Relaxed point defects in Dy2O3 (Ia-3)

Each is one defect in a periodic cell, named by the atoms that it adds and removes. Nearby atoms may have rearranged, and its site needn't be the most stable one. Unless it was free, the lattice is the bulk crystal's, which may come from another functional.

One interstitial H atom (Dy64HO96, charge +1), relaxed in r2SCAN:
161
Lattice="-10.5978 -10.5978 0 -10.5978 0 -10.5978 0 -10.5978 -10.5978" pbc="T T T"
O -12.099 -11.963 -20.154
O -14.854 -14.399 -19.83
O -17.268 -16.939 -19.704
Dy -12.924 -10.595 -18.564
Dy -13.594 -15.892 -18.541
Dy -15.902 -13.244 -18.211
Dy -10.595 -7.951 -18.222
O -17.269 -14.85 -17.392
O -14.53 -11.64 -17.394
O -9.208 -9.553 -17.397
O -16.911 -19.703 -17.29
O -14.857 -17.388 -17.268
O -11.661 -12.113 -17.289
O -19.698 -17.273 -16.947
O -14.404 -14.518 -16.943
O -12.075 -9.243 -16.941
Dy -10.612 -10.689 -15.989
Dy -7.862 -8.258 -15.982
Dy -13.253 -18.203 -15.892
Dy -15.889 -15.884 -15.894
Dy -10.6 -15.888 -15.892
Dy -18.546 -13.586 -15.896
Dy -13.267 -12.908 -15.893
H -10.353 -8.207 -14.996
O -14.426 -19.824 -14.85
O -17.386 -17.258 -14.866
O -14.403 -9.23 -14.855
O -12.095 -14.513 -14.847
O -9.087 -11.909 -14.843
O -9.721 -8.897 -14.652
O -11.646 -17.383 -14.525
O -16.944 -14.396 -14.523
O -14.851 -12.091 -14.523
O -11.552 -6.895 -14.54
O -14.529 -16.942 -14.393
O -19.826 -14.854 -14.402
O -9.225 -14.823 -14.396
O -11.958 -11.628 -14.422
O -6.742 -9.528 -14.427
Dy -15.905 -18.54 -13.592
Dy -10.602 -13.238 -13.582
Dy -18.205 -15.887 -13.246
Dy -12.907 -15.892 -13.245
Dy -13.584 -10.596 -13.249
Dy -8.257 -10.623 -13.203
Dy -2.994 -10.595 -13.249
Dy -12.906 -5.294 -13.239
Dy -10.6 -18.542 -12.91
Dy -5.293 -13.255 -12.903
Dy -15.896 -13.245 -12.904
Dy -10.642 -7.895 -12.73
O -11.976 -20.146 -12.099
O -9.227 -16.937 -12.1
O -14.525 -14.848 -12.09
O -17.269 -11.641 -12.094
O -6.682 -11.635 -12.105
O -11.981 -9.557 -12.056
O -11.639 -14.39 -11.97
O -20.155 -12.096 -11.969
O -9.544 -12.09 -11.96
O -14.851 -9.101 -11.972
O -4.268 -9.103 -11.974
O -6.35 -6.791 -11.972
O -9.224 -6.312 -12.05
O -11.647 -3.801 -11.963
O -9.105 -9.213 -11.683
O -12.095 -17.264 -11.643
O -17.395 -14.522 -11.642
O -6.79 -14.521 -11.645
O -14.396 -11.968 -11.644
O -3.813 -11.967 -11.644
O -12.106 -6.657 -11.61
Dy -7.947 -18.202 -10.608
Dy -15.894 -15.892 -10.599
Dy -10.599 -15.896 -10.603
Dy -5.301 -15.896 -10.599
Dy -13.248 -13.588 -10.597
Dy -18.545 -12.902 -10.604
Dy -7.949 -12.919 -10.582
Dy -15.897 -10.6 -10.605
Dy -10.605 -10.612 -10.575
Dy -5.297 -10.592 -10.589
Dy -13.27 -8.305 -10.57
Dy -2.656 -8.284 -10.608
Dy -7.937 -7.591 -10.581
Dy -10.591 -5.263 -10.565
Dy -13.252 -2.981 -10.595
O -9.102 -14.525 -9.551
O -17.388 -9.222 -9.562
O -6.804 -9.225 -9.556
O -14.401 -6.667 -9.552
O -3.808 -6.671 -9.553
O -12.092 -11.969 -9.547
O -9.096 -3.919 -9.54
O -9.55 -17.392 -9.231
O -14.851 -14.402 -9.223
O -16.938 -12.097 -9.23
O -6.347 -12.091 -9.231
O -11.637 -9.102 -9.216
O -1.056 -9.1 -9.231
O -9.557 -6.791 -9.215
O -11.968 -14.853 -9.101
O -9.227 -11.646 -9.097
O -14.522 -9.558 -9.1
O -3.936 -9.549 -9.106
O -6.675 -6.338 -9.099
O -11.976 -4.242 -9.094
O -9.227 -1.039 -9.104
Dy -10.601 -13.251 -8.285
Dy -15.887 -7.941 -8.305
Dy -5.304 -7.944 -8.288
Dy -10.594 -2.65 -8.303
Dy -8.287 -15.892 -7.957
Dy -18.194 -10.604 -7.969
Dy -2.987 -5.303 -7.951
Dy -12.905 -10.599 -7.935
Dy -7.61 -10.595 -7.941
Dy -8.288 -5.295 -7.932
Dy -10.6 -7.944 -7.591
Dy -5.296 -2.652 -7.606
O -14.527 -11.644 -6.785
O -9.228 -9.551 -6.79
O -1.368 -6.355 -6.792
O -11.976 -6.335 -6.788
O -6.671 -4.249 -6.782
O -9.554 -14.406 -6.67
O -11.647 -12.099 -6.665
O -6.348 -9.099 -6.671
O -4.252 -6.801 -6.67
O -9.552 -3.783 -6.664
O -6.798 -11.971 -6.346
O -12.101 -9.226 -6.335
O -9.103 -6.661 -6.334
O -3.799 -3.93 -6.346
O -6.798 -1.369 -6.35
Dy -10.59 -15.884 -5.31
Dy -13.249 -12.911 -5.295
Dy -10.6 -10.597 -5.293
Dy -5.308 -10.596 -5.299
Dy -7.95 -8.286 -5.293
Dy -2.655 -7.623 -5.309
Dy -5.291 -5.299 -5.297
Dy -7.939 -2.983 -5.294
Dy -5.299 -0.015 -5.299
O -9.106 -11.972 -4.252
O -6.785 -6.666 -4.254
O -1.501 -3.953 -4.251
O -9.555 -9.102 -3.926
O -6.338 -3.801 -3.925
O -4.262 -1.496 -3.924
O -11.976 -11.654 -3.799
O -6.673 -9.55 -3.8
O -3.896 -6.354 -3.809
Dy -10.597 -13.248 -2.987
Dy -5.299 -7.95 -2.994
Dy -7.608 -5.298 -2.653
Dy -8.293 -10.596 -2.649
O -3.916 -4.261 -1.508
O -6.339 -6.789 -1.377
O -9.107 -9.223 -1.046
Dy -10.602 -10.594 -0.009

One interstitial H atom (Dy64HO96, charge -1), loosely relaxed in r2SCAN:
161
Lattice="-10.5978 -10.5978 0 -10.5978 0 -10.5978 0 -10.5978 -10.5978" pbc="T T T"
O -12.088 -11.97 -20.153
O -14.854 -14.407 -19.824
O -17.266 -16.937 -19.694
Dy -12.906 -10.602 -18.551
Dy -13.573 -15.9 -18.535
Dy -15.893 -13.243 -18.205
Dy -10.596 -7.95 -18.199
O -17.268 -14.847 -17.393
O -14.525 -11.641 -17.387
O -9.224 -9.553 -17.392
O -16.937 -19.696 -17.266
O -14.858 -17.387 -17.274
O -11.64 -12.094 -17.266
O -19.698 -17.268 -16.93
O -14.401 -14.528 -16.939
O -12.095 -9.227 -16.946
Dy -13.258 -18.211 -15.901
Dy -15.901 -15.898 -15.899
Dy -18.545 -13.595 -15.895
Dy -13.236 -12.921 -15.894
Dy -10.6 -10.594 -15.896
Dy -5.301 -10.603 -15.89
Dy -7.948 -8.293 -15.896
O -17.4 -17.271 -14.853
O -9.1 -11.941 -14.861
O -14.395 -9.229 -14.856
O -14.41 -19.83 -14.849
O -12.072 -14.54 -14.837
O -11.743 -17.415 -14.506
O -16.942 -14.402 -14.522
O -14.852 -12.099 -14.526
O -9.554 -9.095 -14.523
O -11.631 -6.797 -14.526
O -14.553 -16.933 -14.399
O -19.825 -14.864 -14.399
O -9.207 -14.751 -14.378
O -11.975 -11.637 -14.407
O -6.673 -9.551 -14.398
Dy -15.895 -18.546 -13.588
Dy -10.602 -13.237 -13.583
Dy -13.592 -10.601 -13.251
Dy -18.202 -15.897 -13.247
Dy -12.916 -15.899 -13.248
Dy -8.289 -10.6 -13.247
Dy -2.981 -10.593 -13.243
Dy -12.9 -5.3 -13.246
Dy -10.51 -18.471 -12.968
Dy -5.321 -13.269 -12.909
Dy -15.898 -13.247 -12.904
Dy -10.598 -7.949 -12.903
O -11.952 -20.137 -12.112
O -14.531 -14.847 -12.093
O -17.266 -11.653 -12.086
O -6.67 -11.644 -12.094
O -11.967 -9.558 -12.097
O -9.224 -6.343 -12.101
O -9.205 -16.897 -11.966
O -11.65 -14.391 -11.958
O -20.155 -12.1 -11.967
O -9.551 -12.085 -11.963
O -14.842 -9.11 -11.967
O -4.253 -9.102 -11.969
O -6.346 -6.798 -11.972
O -11.647 -3.802 -11.969
O -6.813 -14.543 -11.657
O -12.076 -17.258 -11.644
O -17.396 -14.528 -11.638
O -14.401 -11.971 -11.642
O -3.804 -11.973 -11.645
O -9.099 -9.223 -11.645
O -12.093 -6.673 -11.644
Dy -7.951 -18.195 -10.58
Dy -10.607 -15.892 -10.574
Dy -13.251 -13.587 -10.593
Dy -18.55 -12.902 -10.595
Dy -7.944 -12.916 -10.603
Dy -15.899 -10.595 -10.601
Dy -10.591 -10.596 -10.593
Dy -5.295 -10.602 -10.594
Dy -13.248 -8.291 -10.599
Dy -2.628 -8.287 -10.621
Dy -7.948 -7.608 -10.597
Dy -10.597 -5.297 -10.602
Dy -5.294 -5.306 -10.6
Dy -13.251 -2.991 -10.593
O -12.091 -11.967 -9.561
O -6.795 -9.226 -9.552
O -14.396 -6.67 -9.553
O -3.797 -6.673 -9.562
O -9.108 -3.922 -9.559
O -9.102 -14.515 -9.533
O -17.385 -9.229 -9.543
O -9.561 -6.797 -9.254
O -9.555 -17.387 -9.19
O -14.86 -14.403 -9.229
O -16.941 -12.094 -9.225
O -6.346 -12.092 -9.223
O -11.648 -9.104 -9.232
O -1.041 -9.1 -9.228
O -11.978 -14.833 -9.084
O -9.223 -11.634 -9.096
O -14.524 -9.554 -9.102
O -3.924 -9.551 -9.103
O -6.664 -6.346 -9.111
O -11.967 -4.257 -9.102
O -9.227 -1.045 -9.098
Dy -10.597 -13.241 -8.288
Dy -5.304 -7.953 -8.28
Dy -15.894 -7.945 -8.294
Dy -10.595 -2.661 -8.275
Dy -12.907 -10.602 -7.952
Dy -8.284 -5.295 -7.959
Dy -2.989 -5.299 -7.955
Dy -8.291 -15.894 -7.942
Dy -18.204 -10.596 -7.949
Dy -7.61 -10.575 -7.927
Dy -10.596 -7.948 -7.617
Dy -5.294 -2.646 -7.608
O -14.528 -11.635 -6.792
O -9.237 -9.552 -6.777
O -11.954 -6.358 -6.773
O -1.367 -6.343 -6.797
O -6.66 -4.247 -6.804
O -9.554 -14.4 -6.666
O -11.661 -12.112 -6.679
O -6.358 -9.084 -6.653
O -4.234 -6.795 -6.681
O -9.538 -3.825 -6.655
O -12.103 -9.238 -6.35
O -9.08 -6.69 -6.444
O -3.785 -3.919 -6.363
O -6.797 -11.968 -6.34
O -6.793 -1.366 -6.349
Dy -13.254 -12.908 -5.299
Dy -10.602 -10.622 -5.308
Dy -5.316 -10.58 -5.298
Dy -2.643 -7.606 -5.302
Dy -5.275 -5.29 -5.303
Dy 0 -5.299 -5.299
Dy -7.949 -2.981 -5.297
Dy -8.022 -8.229 -5.212
Dy -10.49 -5.406 -5.191
O -9.108 -12.006 -4.256
O -6.668 -6.691 -4.298
O -1.498 -3.932 -4.255
O -9.597 -9.229 -3.907
H -9.164 -6.736 -3.868
O -6.345 -3.821 -3.938
O -4.263 -1.502 -3.925
O -11.979 -11.663 -3.803
O -6.681 -9.548 -3.78
O -3.891 -6.342 -3.809
Dy -10.601 -13.254 -2.992
Dy -5.281 -7.946 -3.001
Dy -8.3 -10.616 -2.652
Dy -7.669 -5.386 -2.724
O -3.929 -4.259 -1.498
O -6.348 -6.818 -1.382
O -9.079 -9.216 -1.05
Dy -10.597 -10.581 -0.018
Dy -5.317 -5.3 -0.017

One interstitial H atom (Dy64HO96, atomic moments summing to 0.7 μB), loosely relaxed in r2SCAN:
161
Lattice="-10.5978 -10.5978 0 -10.5978 0 -10.5978 0 -10.5978 -10.5978" pbc="T T T"
O -12.093 -11.971 -20.15
O -14.852 -14.402 -19.822
O -17.267 -16.941 -19.699
Dy -13.587 -15.895 -18.543
Dy -12.904 -10.598 -18.546
Dy -15.897 -13.248 -18.202
Dy -10.597 -7.949 -18.201
O -17.27 -14.852 -17.391
O -14.524 -11.643 -17.392
O -9.224 -9.553 -17.392
O -16.94 -19.699 -17.268
O -14.852 -17.392 -17.27
O -11.641 -12.092 -17.269
O -19.699 -17.269 -16.94
O -14.403 -14.525 -16.94
O -12.093 -9.225 -16.941
Dy -13.252 -18.206 -15.898
Dy -15.899 -15.897 -15.897
Dy -18.546 -13.592 -15.896
Dy -13.244 -12.908 -15.899
Dy -10.598 -10.596 -15.896
Dy -5.3 -10.598 -15.894
Dy -7.949 -8.292 -15.895
O -14.404 -19.825 -14.853
O -17.393 -17.27 -14.852
O -9.102 -11.965 -14.854
O -14.4 -9.227 -14.852
O -12.089 -14.528 -14.848
O -11.671 -17.399 -14.517
O -16.941 -14.402 -14.523
O -14.851 -12.097 -14.524
O -9.553 -9.101 -14.524
O -11.641 -6.795 -14.525
O -14.529 -16.94 -14.401
O -19.824 -14.854 -14.4
O -9.218 -14.825 -14.395
O -11.971 -11.643 -14.402
O -6.672 -9.553 -14.4
Dy -15.896 -18.547 -13.59
Dy -10.599 -13.243 -13.588
Dy -18.203 -15.898 -13.247
Dy -12.909 -15.894 -13.245
Dy -13.59 -10.6 -13.248
Dy -8.291 -10.598 -13.247
Dy -2.993 -10.598 -13.249
Dy -12.903 -5.299 -13.247
Dy -10.596 -18.542 -12.902
Dy -5.302 -13.25 -12.903
Dy -15.898 -13.248 -12.903
Dy -10.597 -7.949 -12.904
O -11.97 -20.155 -12.093
O -9.222 -16.93 -12.062
O -14.526 -14.85 -12.092
O -17.269 -11.645 -12.091
O -6.671 -11.643 -12.092
O -11.97 -9.555 -12.094
O -9.225 -6.344 -12.094
O -11.645 -14.398 -11.967
O -20.151 -12.094 -11.969
O -9.555 -12.091 -11.969
O -14.85 -9.105 -11.97
O -4.254 -9.104 -11.97
O -6.344 -6.795 -11.971
O -11.643 -3.804 -11.971
O -12.092 -17.265 -11.64
O -17.394 -14.525 -11.641
O -6.794 -14.524 -11.638
O -14.402 -11.97 -11.642
O -3.803 -11.972 -11.643
O -9.102 -9.225 -11.643
O -12.093 -6.673 -11.643
Dy -7.946 -18.202 -10.591
Dy -10.602 -15.893 -10.589
Dy -13.25 -13.588 -10.596
Dy -18.547 -12.905 -10.596
Dy -7.95 -12.904 -10.598
Dy -15.896 -10.599 -10.597
Dy -10.595 -10.597 -10.597
Dy -5.297 -10.6 -10.596
Dy -0.001 -10.597 -10.597
Dy -13.246 -8.292 -10.599
Dy -2.647 -8.293 -10.601
Dy -7.948 -7.606 -10.598
Dy -10.598 -5.299 -10.6
Dy -5.298 -5.301 -10.599
Dy -13.247 -2.993 -10.597
O -12.093 -11.969 -9.554
O -17.39 -9.226 -9.551
O -6.793 -9.225 -9.553
O -14.398 -6.672 -9.552
O -3.801 -6.672 -9.556
O -9.103 -3.926 -9.553
O -9.104 -14.522 -9.548
O -9.554 -17.392 -9.22
O -14.854 -14.402 -9.226
O -16.942 -12.093 -9.226
O -6.344 -12.094 -9.224
O -11.644 -9.104 -9.227
O -1.044 -9.102 -9.224
O -9.555 -6.795 -9.231
O -11.971 -14.848 -9.1
O -9.225 -11.64 -9.1
O -14.525 -9.553 -9.103
O -3.925 -9.553 -9.102
O -6.67 -6.342 -9.105
O -11.97 -4.256 -9.104
O -9.225 -1.046 -9.099
Dy -10.597 -13.245 -8.29
Dy -15.895 -7.948 -8.291
Dy -5.299 -7.947 -8.291
Dy -10.6 -2.653 -8.288
Dy -12.907 -10.599 -7.951
Dy -8.289 -5.298 -7.953
Dy -2.992 -5.3 -7.951
Dy -8.292 -15.896 -7.947
Dy -18.202 -10.597 -7.947
Dy -7.604 -10.594 -7.945
Dy -10.6 -7.95 -7.611
Dy -5.298 -2.647 -7.608
O -14.526 -11.641 -6.794
O -9.23 -9.556 -6.793
O -11.967 -6.348 -6.79
O -1.371 -6.343 -6.796
O -6.668 -4.252 -6.798
O -9.554 -14.4 -6.67
O -11.647 -12.096 -6.673
O -6.339 -9.102 -6.671
O -4.25 -6.792 -6.674
O -9.549 -3.808 -6.668
O -9.096 -6.679 -6.371
O -6.795 -11.971 -6.343
O -12.096 -9.229 -6.346
O -3.801 -3.925 -6.348
O -6.793 -1.371 -6.346
Dy -13.25 -12.905 -5.299
Dy -10.602 -10.607 -5.303
Dy -5.3 -10.598 -5.299
Dy -7.953 -8.295 -5.296
Dy -2.648 -7.605 -5.299
Dy -10.583 -5.314 -5.284
Dy -5.29 -5.294 -5.303
Dy 0 -5.299 -5.299
Dy -7.946 -2.987 -5.301
O -9.103 -11.976 -4.255
O -6.763 -6.675 -4.266
O -1.497 -3.928 -4.255
O -9.565 -9.134 -3.923
H -9.165 -6.733 -3.864
O -6.341 -3.805 -3.931
O -4.257 -1.498 -3.927
O -11.972 -11.647 -3.805
O -6.673 -9.552 -3.798
O -3.921 -6.343 -3.804
Dy -10.599 -13.249 -2.993
Dy -5.292 -7.951 -2.993
Dy -7.602 -5.301 -2.654
Dy -8.292 -10.605 -2.647
O -3.926 -4.255 -1.496
O -6.344 -6.8 -1.374
O -9.098 -9.224 -1.045
Dy -5.299 -5.299 -0.001

N in place of one O atom (Dy32NO47, charge +1, atomic moments summing to 1.5 μB), loosely relaxed in r2SCAN:
80
Lattice="0 0 -10.5978 0 10.5978 0 10.5978 0 0" pbc="T T T"
Dy 7.931 2.291 -10.585
Dy 0.005 5.316 -10.579
Dy 2.655 8.28 -10.583
Dy 5.304 10.594 -10.591
O 3.787 1.368 -9.568
O 6.799 3.927 -9.563
O 1.493 6.676 -9.555
O 9.109 9.227 -9.57
O 9.561 1.488 -9.225
O 1.045 3.796 -9.229
O 6.343 6.79 -9.229
O 4.249 9.106 -9.222
O 6.67 1.038 -9.112
O 3.92 4.252 -9.115
O 9.225 6.346 -9.099
O 1.368 9.569 -9.098
Dy 5.308 2.658 -8.319
Dy 0.004 7.938 -8.308
Dy 2.312 5.309 -7.959
Dy 7.61 5.292 -7.954
Dy 8.274 10.587 -7.971
Dy 2.996 10.588 -7.949
Dy 0.002 2.646 -7.602
Dy 5.296 7.941 -7.612
O 9.231 4.239 -6.791
O 3.923 6.343 -6.787
O 6.669 9.542 -6.796
O 1.385 1.05 -6.715
O 4.304 1.479 -6.712
O 6.341 3.797 -6.676
O 1.043 6.803 -6.673
O 9.521 9.061 -6.694
O 9.1 1.344 -6.354
O 1.51 3.937 -6.361
O 6.795 6.663 -6.355
O 3.803 9.224 -6.345
Dy 2.792 2.391 -5.402
Dy 10.525 10.479 -5.383
Dy 7.945 2.977 -5.309
Dy 0.009 5.305 -5.308
Dy 5.319 5.315 -5.297
Dy 2.656 7.611 -5.305
Dy 7.918 8.263 -5.294
Dy 5.305 10.583 -5.305
O 6.786 1.366 -4.254
O 3.833 3.951 -4.254
O 9.102 6.654 -4.256
O 1.493 9.276 -4.255
N 1.002 1.588 -3.997
O 9.589 3.765 -3.926
O 4.255 6.803 -3.927
O 6.337 9.095 -3.927
O 3.892 1.064 -3.83
O 6.692 4.244 -3.81
O 1.373 6.36 -3.809
O 9.214 9.532 -3.816
Dy 5.307 2.654 -2.988
Dy 10.594 7.942 -2.983
Dy 8.286 5.308 -2.656
Dy 2.992 5.312 -2.648
Dy 2.379 10.534 -2.612
Dy 7.6 10.593 -2.649
Dy 5.311 7.931 -2.306
Dy 10.514 2.721 -2.207
O 9.206 1.045 -1.479
O 1.362 4.279 -1.483
O 6.679 6.334 -1.505
O 3.933 9.543 -1.495
O 6.333 1.488 -1.372
O 4.249 3.809 -1.381
O 9.551 6.793 -1.374
O 1.06 9.093 -1.368
O 1.492 1.382 -1.151
O 9.091 3.932 -1.029
O 3.807 6.674 -1.043
O 6.789 9.221 -1.045
Dy 2.652 2.996 -0.015
Dy 5.3 5.299 -0.004
Dy 7.943 7.602 0.001
Dy 10.594 10.592 -0.009

N in place of one O atom (Dy32NO47, charge +3, atomic moments summing to 1.5 μB), loosely relaxed in r2SCAN:
80
Lattice="0 0 -10.5978 0 10.5978 0 10.5978 0 0" pbc="T T T"
Dy 7.9 2.296 -10.583
Dy 2.685 3.012 -10.587
Dy 5.279 5.315 -10.578
Dy 0.006 5.355 -10.562
Dy 7.926 7.639 -10.556
Dy 2.662 8.268 -10.556
Dy 5.308 10.591 -10.578
Dy 10.581 10.553 -10.566
O 3.788 1.372 -9.567
O 6.799 3.938 -9.567
O 1.487 6.679 -9.545
O 9.102 9.228 -9.544
O 9.555 1.503 -9.239
O 1.033 3.804 -9.239
O 6.339 6.793 -9.211
O 4.248 9.114 -9.209
O 6.669 1.048 -9.115
O 3.918 4.258 -9.115
O 9.226 6.341 -9.077
O 1.364 9.571 -9.078
Dy 5.296 2.654 -8.344
Dy 10.595 7.953 -8.316
Dy 2.342 5.321 -7.971
Dy 7.605 5.309 -7.953
Dy 2.988 10.594 -7.952
Dy 8.247 10.585 -7.97
Dy 10.592 2.655 -7.607
Dy 5.294 7.952 -7.605
O 3.93 6.353 -6.764
O 6.659 9.55 -6.765
O 1.386 1.073 -6.695
O 4.299 1.511 -6.702
O 6.294 3.795 -6.697
O 9.205 4.232 -6.705
O 1.061 6.851 -6.679
O 9.521 9.048 -6.682
O 9.08 1.323 -6.373
O 1.512 3.98 -6.377
O 6.8 6.667 -6.348
O 3.79 9.237 -6.345
Dy 2.808 2.407 -5.447
Dy 7.794 2.905 -5.443
Dy 0.06 5.442 -5.427
Dy 10.527 10.448 -5.43
Dy 5.319 5.344 -5.291
Dy 2.681 7.642 -5.287
Dy 7.903 8.26 -5.283
Dy 5.272 10.564 -5.292
O 6.734 1.348 -4.262
N 0.363 2.221 -4.332
O 3.857 3.961 -4.261
O 10.121 3.187 -4.242
O 9.099 6.577 -4.228
O 1.492 9.326 -4.227
O 4.259 6.813 -3.915
O 6.327 9.095 -3.915
O 3.767 1.119 -3.834
O 6.823 4.19 -3.836
O 1.361 6.362 -3.826
O 9.227 9.538 -3.824
Dy 5.296 2.655 -2.985
Dy 10.593 7.951 -2.963
Dy 2.996 5.321 -2.647
Dy 8.19 5.413 -2.561
Dy 2.398 10.495 -2.56
Dy 7.593 10.584 -2.647
Dy 5.295 7.952 -2.289
Dy 10.583 2.664 -1.965
O 9.216 1.031 -1.465
O 1.369 4.283 -1.465
O 6.652 6.364 -1.481
O 3.935 9.542 -1.48
O 6.328 1.483 -1.381
O 4.26 3.825 -1.382
O 9.521 6.829 -1.345
O 1.067 9.077 -1.345
O 1.497 1.368 -1.12
O 9.082 3.948 -1.108
O 3.797 6.677 -1.039
O 6.79 9.23 -1.04

N in place of one O atom (Dy32NO47, atomic moments summing to 0.7 μB), loosely relaxed in r2SCAN:
80
Lattice="0 0 -10.5978 0 10.5978 0 10.5978 0 0" pbc="T T T"
Dy 7.936 2.304 -10.597
Dy 10.59 5.313 -10.589
O 3.802 1.372 -9.568
O 6.786 3.928 -9.555
O 1.494 6.678 -9.56
O 9.101 9.226 -9.565
O 9.548 1.496 -9.229
O 1.039 3.807 -9.23
O 6.339 6.79 -9.232
O 4.255 9.098 -9.242
O 6.668 1.037 -9.114
O 3.922 4.255 -9.109
O 9.217 6.351 -9.099
O 1.372 9.55 -9.111
Dy 5.302 2.649 -8.306
Dy 10.595 7.945 -8.3
Dy 2.304 5.304 -7.958
Dy 7.605 5.295 -7.951
Dy 2.997 10.593 -7.964
Dy 8.29 10.593 -7.956
Dy 0 2.646 -7.616
Dy 5.297 7.945 -7.614
O 1.38 1.05 -6.822
O 9.225 4.249 -6.793
O 3.928 6.338 -6.8
O 6.671 9.547 -6.803
O 4.288 1.469 -6.7
O 6.344 3.795 -6.676
O 1.043 6.793 -6.675
O 9.538 9.08 -6.692
O 1.497 3.931 -6.36
O 6.795 6.67 -6.355
O 3.801 9.218 -6.353
O 9.11 1.362 -6.346
Dy 2.704 2.334 -5.356
Dy 7.954 2.986 -5.3
Dy 0.004 5.29 -5.297
Dy 5.311 5.301 -5.303
Dy 2.651 7.598 -5.304
Dy 7.947 8.282 -5.305
Dy 0.006 10.556 -5.338
Dy 5.302 10.586 -5.306
O 6.795 1.367 -4.261
O 3.825 3.936 -4.267
O 9.103 6.663 -4.261
O 1.499 9.219 -4.26
N 1.027 1.566 -3.947
O 9.557 3.793 -3.918
O 4.257 6.793 -3.933
O 6.344 9.094 -3.932
O 3.924 1.045 -3.82
O 6.679 4.25 -3.808
O 1.374 6.337 -3.809
O 9.224 9.54 -3.818
Dy 5.3 2.648 -3.003
Dy 0 7.946 -3
Dy 2.992 5.291 -2.657
Dy 8.285 5.304 -2.652
Dy 2.318 10.596 -2.657
Dy 7.61 10.595 -2.658
Dy 5.295 7.945 -2.315
Dy 10.571 2.687 -2.237
O 9.204 1.042 -1.474
O 1.373 4.285 -1.469
O 6.666 6.345 -1.505
O 3.91 9.562 -1.518
O 6.337 1.495 -1.382
O 4.253 3.802 -1.38
O 9.548 6.804 -1.375
O 1.042 9.105 -1.382
O 1.493 1.378 -1.064
O 3.801 6.673 -1.052
O 6.785 9.224 -1.054
O 9.066 3.958 -1.017
Dy 5.297 0.003 -0.013
Dy 10.593 -0.001 -0.007
Dy 2.649 2.999 -0.003
Dy 5.296 5.299 -0.007
Dy 7.94 7.607 -0.005
Dy 2.643 8.291 -0.012

N in place of one O atom (Dy32NO47, charge +2, atomic moments summing to 0.8 μB), loosely relaxed in r2SCAN:
80
Lattice="0 0 -10.5978 0 10.5978 0 10.5978 0 0" pbc="T T T"
Dy 5.297 0.004 -10.59
Dy 7.906 2.308 -10.594
Dy 2.677 3.013 -10.589
Dy 5.286 5.313 -10.585
Dy 10.594 5.348 -10.573
Dy 7.93 7.641 -10.566
Dy 2.65 8.271 -10.57
Dy 10.584 10.565 -10.569
O 3.795 1.378 -9.563
O 6.791 3.939 -9.558
O 1.479 6.683 -9.547
O 9.103 9.227 -9.545
O 9.55 1.508 -9.247
O 1.029 3.81 -9.243
O 6.338 6.8 -9.217
O 4.253 9.104 -9.227
O 6.658 1.052 -9.12
O 3.923 4.264 -9.115
O 9.22 6.356 -9.084
O 1.367 9.552 -9.093
Dy 5.293 2.657 -8.318
Dy 10.592 7.96 -8.292
Dy 2.985 0 -7.96
Dy 2.33 5.32 -7.975
Dy 7.607 5.308 -7.95
Dy 8.249 10.594 -7.974
Dy 10.591 2.652 -7.609
Dy 5.291 7.954 -7.605
O 1.379 1.042 -6.789
O 3.923 6.356 -6.771
O 6.656 9.555 -6.773
O 4.257 1.522 -6.685
O 6.326 3.79 -6.682
O 9.215 4.256 -6.743
O 1.046 6.819 -6.664
O 9.529 9.095 -6.673
O 9.049 1.348 -6.407
O 1.524 3.97 -6.401
O 3.792 9.239 -6.35
O 6.793 6.671 -6.349
Dy 2.701 2.374 -5.405
Dy 7.87 2.933 -5.397
Dy 0.063 5.369 -5.383
Dy 10.53 10.556 -5.396
Dy 5.31 5.326 -5.299
Dy 2.665 7.646 -5.289
Dy 7.919 8.273 -5.291
Dy 5.269 10.585 -5.296
O 6.748 1.362 -4.27
O 3.83 3.949 -4.274
N 0.401 2.152 -4.248
O 10.102 3.202 -4.19
O 9.101 6.575 -4.244
O 1.485 9.342 -4.244
O 4.257 6.81 -3.924
O 6.325 9.102 -3.924
O 3.784 1.103 -3.828
O 6.794 4.21 -3.825
O 1.37 6.372 -3.819
O 9.216 9.541 -3.825
Dy 5.288 2.655 -3.004
Dy 10.589 7.96 -2.985
Dy 2.992 5.315 -2.651
Dy 7.596 10.595 -2.652
Dy 8.2 5.402 -2.568
Dy 2.37 10.525 -2.567
Dy 5.289 7.959 -2.301
Dy 10.594 2.657 -2.033
O 9.207 1.024 -1.457
O 1.377 4.294 -1.458
O 6.654 6.369 -1.489
O 3.922 9.549 -1.494
O 6.323 1.491 -1.389
O 4.262 3.823 -1.386
O 9.523 6.839 -1.357
O 1.056 9.08 -1.36
O 1.513 1.359 -1.085
O 9.057 3.967 -1.103
O 3.8 6.677 -1.044
O 6.783 9.235 -1.045
